Relaxed crystal structures

CuNiF4 (P-421m), relaxed in r2SCAN:
{"group": "P-42_1m", "cell": {"a": 4.569, "c": 6.351}, "sites": [["Cu", "2c", 0, 0.5, 0.1279], ["Ni", "2c", 0, 0.5, 0.623], ["F", "4e", 0.1984, 0.6984, 0.3827], ["F", "4e", 0.2051, 0.7051, 0.8676]]}

CsCu2F5 (C2/c), relaxed in r2SCAN:
{"group": "I2/a", "cell": {"a": 7.106, "b": 10.47, "c": 6.7, "beta": 96.02}, "sites": [["Cs", "4e", 0.25, 0.6324, 0], ["Cu", "4a", 0, 0, 0], ["Cu", "4d", 0.25, 0.25, 0.25], ["F", "4e", 0.25, 0.9318, 0], ["F", "8f", 0.105, 0.1065, 0.2857], ["F", "8f", 0.0598, 0.1514, 0.8567]]}

NH4Cu2F5 (Cc), relaxed in r2SCAN:
{"group": "Ia", "cell": {"a": 7.001, "b": 10.143, "c": 6.69, "beta": 98.91}, "sites": [["N", "4a", 0.265, 0.6334, 0.988], ["H", "4a", 0.3861, 0.6281, 0.917], ["H", "4a", 0.2763, 0.5605, 0.0962], ["H", "4a", 0.2563, 0.7257, 0.0474], ["H", "4a", 0.1448, 0.6169, 0.8832], ["Cu", "4a", -0.0166, -0.0014, 0.0127], ["Cu", "4a", 0.234, 0.2518, 0.2649], ["F", "4a", 0.2351, 0.9234, 0.0203], ["F", "4a", 0.0948, 0.1007, 0.3079], ["F", "4a", 0.8645, 0.9053, 0.7202], ["F", "4a", 0.0413, 0.1545, 0.8731], ["F", "4a", 0.9302, 0.8462, 0.1667]]}

NH4Cu2F5 (Cc), relaxed in HSE06:
{"group": "Ia", "cell": {"a": 7.079, "b": 9.892, "c": 7.227, "beta": 97.11}, "sites": [["N", "4a", 0.265, 0.626, 0.988], ["H", "4a", 0.3868, 0.6284, 0.9228], ["H", "4a", 0.2897, 0.5667, 0.1058], ["H", "4a", 0.2263, 0.7229, 0.0165], ["H", "4a", 0.1625, 0.5779, 0.8995], ["Cu", "4a", -0.033, -0.0024, 0.0165], ["Cu", "4a", 0.2199, 0.2533, 0.2692], ["F", "4a", 0.2192, 0.9196, 0.0259], ["F", "4a", 0.0835, 0.0941, 0.3033], ["F", "4a", 0.8451, 0.9151, 0.7369], ["F", "4a", 0.0356, 0.1603, 0.8977], ["F", "4a", 0.903, 0.8375, 0.1449]]}

KAgCuF6 (C2/c), relaxed in r2SCAN:
{"group": "C2/c", "cell": {"a": 9.896, "b": 9.993, "c": 7.267, "beta": 132.58}, "sites": [["K", "4e", 0, 0.3292, 0.25], ["Ag", "4c", 0.25, 0.25, 0], ["Cu", "4a", 0, 0, 0], ["F", "4e", 0, 0.6529, 0.25], ["F", "4e", 0, 0.9568, 0.25], ["F", "8f", 0.1762, 0.139, 0.1835], ["F", "8f", 0.1843, 0.126, 0.6355]]}

CsCu2ClF5 (Cc), relaxed in r2SCAN:
{"group": "Cc", "cell": {"a": 10.489, "b": 10.949, "c": 7.434, "beta": 135.79}, "sites": [["Cs", "4a", 0.028, 0.8928, 0.88], ["Cu", "4a", 0.5696, 0.0055, 0.1316], ["Cu", "4a", 0.304, 0.7444, 0.599], ["Cl", "4a", 0.3487, 0.8618, 0.8848], ["F", "4a", 0.7477, 0.1305, 0.3588], ["F", "4a", 0.575, 0.9516, 0.3862], ["F", "4a", 0.3797, 0.1229, 0.9867], ["F", "4a", 0.2621, 0.6059, 0.7636], ["F", "4a", 0.0563, 0.807, 0.3408]]}

Cs2Cu4ClF11 (C2), relaxed in r2SCAN:
{"group": "I2", "cell": {"a": 7.661, "b": 10.365, "c": 7.078, "beta": 88.34}, "sites": [["Cs", "2a", 0, 0.59, 0], ["Cs", "2b", 0.5, 0.3812, 0], ["Cu", "4c", 0.7343, 0.0129, 0.0004], ["Cu", "4c", 0.0005, 0.2537, 0.2514], ["Cl", "2a", 0, 0.9129, 0], ["F", "2b", 0.5, 0.0861, 0], ["F", "2a", 0, 0.3106, 0], ["F", "2b", 0, 0.1896, 0.5], ["F", "4c", 0.8023, 0.1326, 0.1988], ["F", "4c", 0.8088, 0.1318, 0.8091], ["F", "4c", 0.6768, 0.8904, 0.8026], ["F", "4c", 0.6692, 0.8914, 0.1921]]}

Cs2Cu4ClF11 (C2), relaxed in HSE06:
{"group": "I2", "cell": {"a": 7.784, "b": 10.577, "c": 7.083, "beta": 87.29}, "sites": [["Cs", "2a", 0, 0.59, 0], ["Cs", "2b", 0.5, 0.3814, 0], ["Cu", "4c", 0.7322, 0.0152, -0.0017], ["Cu", "4c", 0.0021, 0.2546, 0.252], ["Cl", "2a", 0, 0.9212, 0], ["F", "2b", 0.5, 0.083, 0], ["F", "2a", 0, 0.3135, 0], ["F", "2b", 0, 0.1885, 0.5], ["F", "4c", 0.784, 0.1233, 0.1953], ["F", "4c", 0.8057, 0.1385, 0.8177], ["F", "4c", 0.691, 0.9077, 0.7971], ["F", "4c", 0.6677, 0.889, 0.1784]]}

Cs2Cu4ClF11 (P2/c), relaxed in r2SCAN:
{"group": "P2/c", "cell": {"a": 7.631, "b": 10.39, "c": 7.102, "beta": 89.99}, "sites": [["Cs", "2e", 0, 0.3346, 0.75], ["Cs", "2f", 0.5, 0.1348, 0.75], ["Cu", "2a", 0, 0, 0], ["Cu", "2b", 0.5, 0.5, 0], ["Cu", "4g", 0.734, 0.7555, 0.7484], ["Cl", "2e", 0, 0.6547, 0.75], ["F", "2f", 0.5, 0.8302, 0.75], ["F", "2e", 0, 0.0586, 0.75], ["F", "2f", 0.5, 0.4391, 0.75], ["F", "4g", 0.805, 0.8719, 0.9393], ["F", "4g", 0.8128, 0.8758, 0.551], ["F", "4g", 0.6725, 0.6329, 0.5506], ["F", "4g", 0.6749, 0.6351, 0.9423]]}

Cs2Cu4ClF11 (Pnn2), relaxed in r2SCAN:
{"group": "Pnn2", "cell": {"a": 7.098, "b": 7.641, "c": 10.366}, "sites": [["Cs", "2a", 0, 0, 0.59], ["Cs", "2b", 0, 0.5, 0.3819], ["Cu", "4c", 0.9984, 0.7344, 0.013], ["Cu", "4c", 0.2515, 0.0006, 0.2541], ["Cl", "2a", 0, 0, 0.9131], ["F", "2b", 0, 0.5, 0.0861], ["F", "2a", 0, 0, 0.3112], ["F", "2b", 0.5, 0, 0.1896], ["F", "4c", 0.1893, 0.8009, 0.1311], ["F", "4c", 0.7994, 0.8104, 0.1341], ["F", "4c", 0.803, 0.6721, 0.8893], ["F", "4c", 0.1915, 0.6735, 0.8917]]}

Cs2Cu4ClF11 (P21), relaxed in r2SCAN:
{"group": "P2_1", "cell": {"a": 7.146, "b": 7.564, "c": 10.36, "beta": 90.1}, "sites": [["Cs", "2a", 0.0006, 0, 0.3733], ["Cs", "2a", 0.4992, 0.9288, 0.0753], ["Cu", "2a", 0.0005, 0.7171, 0.9924], ["Cu", "2a", 0.2391, 0.4838, 0.2526], ["Cu", "2a", 0.2555, 0.9833, 0.7469], ["Cu", "2a", 0.4998, 0.2546, 0.5103], ["Cl", "2a", 0.4991, 0.5116, 0.6173], ["F", "2a", 0.001, 0.4632, 0.9383], ["F", "2a", 0.0074, 0.9949, 0.6866], ["F", "2a", 0.1849, 0.2727, 0.1305], ["F", "2a", 0.1923, 0.6525, 0.1142], ["F", "2a", 0.1957, 0.1512, 0.8843], ["F", "2a", 0.2024, 0.786, 0.8614], ["F", "2a", 0.2868, 0.328, 0.3925], ["F", "2a", 0.2992, 0.8272, 0.5972], ["F", "2a", 0.3081, 0.6771, 0.3693], ["F", "2a", 0.309, 0.1759, 0.6299], ["F", "2a", 0.4927, 0.4746, 0.1972]]}
